Relaxed point defects in HgZnGe2O6 (C2/c)

Each is one defect in a periodic cell, named by the atoms that it adds and removes. Nearby atoms may have rearranged, and its site needn't be the most stable one. Unless it was free, the lattice is the bulk crystal's, which may come from another functional.

Ga in place of one Ge atom (GaGe11Hg6O36Zn6, charge +1), loosely relaxed in r2SCAN:
60
Lattice="0 -9.5213 0 -8.6283 0 -4.7678 6.7926 -4.7606 -5.4845" pbc="T T T"
O -1.102 -13.639 -9.758
O -0.633 -7.065 -9.504
Hg -2.264 -11.637 -8.951
Ge -0.16 -8.662 -8.909
Zn -2.341 -5.615 -8.949
O -3.733 -7.118 -8.369
O -3.646 -4.114 -8.203
O 1.043 -13.024 -7.927
O -3.93 -9.895 -7.792
O 1.127 -5.002 -7.8
O -1.248 -9.059 -7.562
O 3.387 -7.077 -7.25
O -1.678 -5.439 -7.038
O -1.595 -11.843 -6.949
Zn 2.027 -8.584 -6.573
Ge 4.04 -5.578 -6.587
Ge -5.042 -10.396 -6.506
Ge -0.044 -5.544 -6.46
Hg 2.289 -12.079 -6.435
Zn -2.981 -3.833 -6.374
Ge -0.985 -10.319 -6.315
Hg -3.124 -7.385 -6.342
Ge -6.172 -5.596 -6.019
O 0.59 -7.091 -5.928
O 0.71 -10.268 -5.847
O -4.515 -2.43 -5.85
O 5.419 -9.019 -5.636
O -4.497 -5.502 -5.518
O 2.977 -5.071 -5.246
O 0.314 -4.307 -5.242
O -4.732 -9.256 -5.14
O -2.081 -9.916 -4.977
O 2.655 -8.772 -4.719
O -7.271 -5.137 -4.687
O -2.435 -3.955 -4.463
O 2.828 -11.839 -4.356
Ge 4.344 -8.653 -4.267
O -2.469 -7.128 -4.322
Ga -6.166 -8.998 -4.142
Zn 1.221 -10.355 -3.932
Hg 1.294 -6.889 -3.881
Ge -0.765 -3.861 -3.912
Ge 3.301 -3.947 -3.874
Zn -3.689 -5.405 -3.764
Hg -3.931 -2.09 -3.81
Ge -1.875 -8.673 -3.712
O -0.203 -2.328 -3.281
O -0.185 -8.775 -3.23
O -5.271 -4.094 -2.966
O -0.548 -5.158 -2.7
O 2.168 -4.442 -2.591
O -2.967 -9.085 -2.37
O 1.881 -10.192 -2.083
O -3.322 -5.509 -1.856
O 1.878 -7.161 -1.819
Ge -1.629 -5.549 -1.354
Zn 0.194 -8.63 -1.343
Hg 0.511 -2.555 -1.273
O -1.143 -7.105 -0.701
O -1.079 -0.813 -0.625

Ga in place of one Ge atom (GaGe31Hg16O96Zn16, charge -1), relaxed in r2SCAN:
160
Lattice="11.9329 0 -5.7234 8.6283 -9.5213 4.7678 -8.6283 -9.5213 -4.7678" pbc="T T T"
O 4.253 -8.831 -9.935
Zn 2.964 -10.325 -9.201
O 1.494 -8.806 -8.437
O 6.315 -9.909 -8.097
O -1.291 -9.144 -7.62
O 8.609 -14.982 -7.536
O 8.625 -5.424 -7.525
O 8.7 -11.909 -7.404
O 3.499 -10.226 -7.286
O 3.563 -7.141 -7.14
Zn 7.207 -13.393 -6.792
Ge 9.264 -10.353 -6.795
Ge 5.195 -10.345 -6.823
Hg 7.184 -7.389 -6.82
Zn 7.207 -3.885 -6.79
Hg 2.103 -12.122 -6.572
Zn 2.09 -8.647 -6.559
Ge 4.129 -5.582 -6.549
Ge -0.998 -10.34 -6.317
O 5.705 -11.921 -6.174
O 5.803 -14.992 -6.056
O 0.583 -7.146 -5.952
O 5.796 -5.43 -6.039
O 0.678 -10.224 -5.821
O 10.569 -13.906 -5.737
O 10.586 -4.383 -5.725
O 8.169 -9.917 -5.461
O 5.446 -9.171 -5.477
O 3.018 -14.653 -5.237
O 12.926 -8.814 -5.154
O 3.015 -5.134 -5.233
O -4.789 -9.109 -5.097
O 13.003 -11.901 -5.014
O -2.096 -9.901 -4.992
O 13.023 -2.386 -5.021
O 7.786 -13.591 -4.908
O 7.796 -4.041 -4.904
O 7.87 -16.664 -4.78
O 7.859 -7.152 -4.796
O 2.651 -8.816 -4.666
O 2.732 -11.901 -4.536
Hg 11.599 -16.461 -4.435
Ge 9.462 -13.476 -4.414
Ge 13.577 -13.457 -4.405
Zn 11.514 -10.4 -4.413
Hg 11.518 -6.889 -4.414
Ge 9.475 -3.918 -4.415
Ge 13.585 -3.938 -4.409
O -2.373 -7.133 -4.293
Ge 8.451 -18.214 -4.167
Zn 6.375 -15.172 -4.168
Hg 6.377 -11.661 -4.168
Ge 4.332 -8.708 -4.181
Ge 8.436 -8.698 -4.178
Zn 6.389 -5.64 -4.174
Hg 6.379 -2.128 -4.174
Ge 3.3 -13.458 -3.93
Ge -0.832 -13.444 -3.938
Zn 1.247 -10.398 -3.934
Hg 1.242 -6.899 -3.933
Ge 3.306 -3.939 -3.931
O 10.031 -11.917 -3.807
O 10.055 -2.364 -3.818
Hg -3.969 -11.595 -3.69
O 10.112 -8.812 -3.674
Ga -5.937 -8.662 -3.723
Ge -1.828 -8.697 -3.692
O 4.889 -16.669 -3.572
O 4.896 -7.149 -3.568
O 4.974 -13.586 -3.43
O 14.884 -9.893 -3.361
O 4.979 -4.054 -3.429
O -0.241 -11.896 -3.329
O -0.149 -8.821 -3.193
O 9.744 -14.666 -3.106
O 12.467 -13.911 -3.09
O -5.365 -7.047 -3.077
O 9.747 -5.12 -3.108
O 12.474 -4.392 -3.094
O 4.612 -9.894 -2.865
O 7.335 -9.144 -2.85
O -0.544 -14.641 -2.636
O 2.189 -13.9 -2.614
O 17.306 -11.899 -2.631
O -0.521 -5.13 -2.628
O 2.195 -4.392 -2.617
O 12.097 -10.222 -2.535
O -2.926 -9.155 -2.375
O 12.181 -7.135 -2.398
O 6.953 -15.003 -2.286
O 6.96 -5.457 -2.289
O 7.042 -11.898 -2.151
O 7.058 -2.375 -2.157
Ge 13.775 -10.337 -2.043
Ge 17.884 -10.348 -2.023
O 1.824 -10.227 -2.047
Hg 15.844 -7.383 -2.034
O 1.901 -16.647 -1.927
O 1.909 -7.139 -1.913
Ge 8.63 -15.116 -1.793
Hg 10.696 -12.156 -1.795
Zn 10.692 -8.637 -1.793
Ge 8.637 -5.565 -1.792
Ge 12.756 -5.581 -1.785
Ge 3.499 -10.343 -1.554
Ge 3.524 -0.798 -1.57
Hg 5.503 -16.932 -1.526
Zn 5.555 -13.417 -1.546
Ge 7.617 -10.341 -1.547
Hg 5.559 -7.384 -1.548
Zn 5.549 -3.862 -1.544
O 14.343 -11.889 -1.427
Ge -1.647 -15.107 -1.316
Ge 2.477 -15.099 -1.309
Hg 0.413 -12.148 -1.309
Zn 0.412 -8.643 -1.312
Ge -1.641 -5.57 -1.315
Ge 2.477 -5.582 -1.308
Hg 0.432 -2.612 -1.32
O 9.205 -7.125 -1.187
O 9.293 -10.223 -1.052
O 4.066 -2.375 -0.963
O 4.07 -11.9 -0.95
O 4.151 -14.971 -0.814
O 14.063 -9.126 -0.758
O 4.153 -5.465 -0.812
O -1.089 -16.666 -0.727
O 16.781 -9.886 -0.705
O -1.067 -7.129 -0.709
O -0.992 -10.229 -0.569
O 8.914 -13.917 -0.491
O 8.912 -4.373 -0.485
O 3.78 -9.144 -0.253
O 6.51 -9.889 -0.229
O 1.361 -14.638 0.001
O 1.373 -5.141 0.014
O 11.278 -8.81 0.081
O 11.359 -11.911 0.216
O 6.133 -13.582 0.336
O 6.122 -4.033 0.338
O 6.22 -7.142 0.471
Ge 12.957 -8.701 0.572
Ge 7.807 -13.466 0.829
Zn 9.875 -10.401 0.828
Hg 9.86 -6.893 0.831
Zn 4.674 -15.186 1.101
Hg 4.732 -11.665 1.069
Ge 2.67 -8.694 1.061
Ge 6.791 -8.699 1.084
Zn 4.732 -5.619 1.073
O 8.38 -11.907 1.428
O 8.466 -8.822 1.578
O 3.243 -7.139 1.67
O 3.317 -13.544 1.816
O 13.246 -9.937 1.83
O 3.325 -4.057 1.816
O 5.67 -9.152 2.389
O 10.471 -10.241 2.688
Zn 9.056 -8.676 3.467
O 7.624 -10.258 4.179
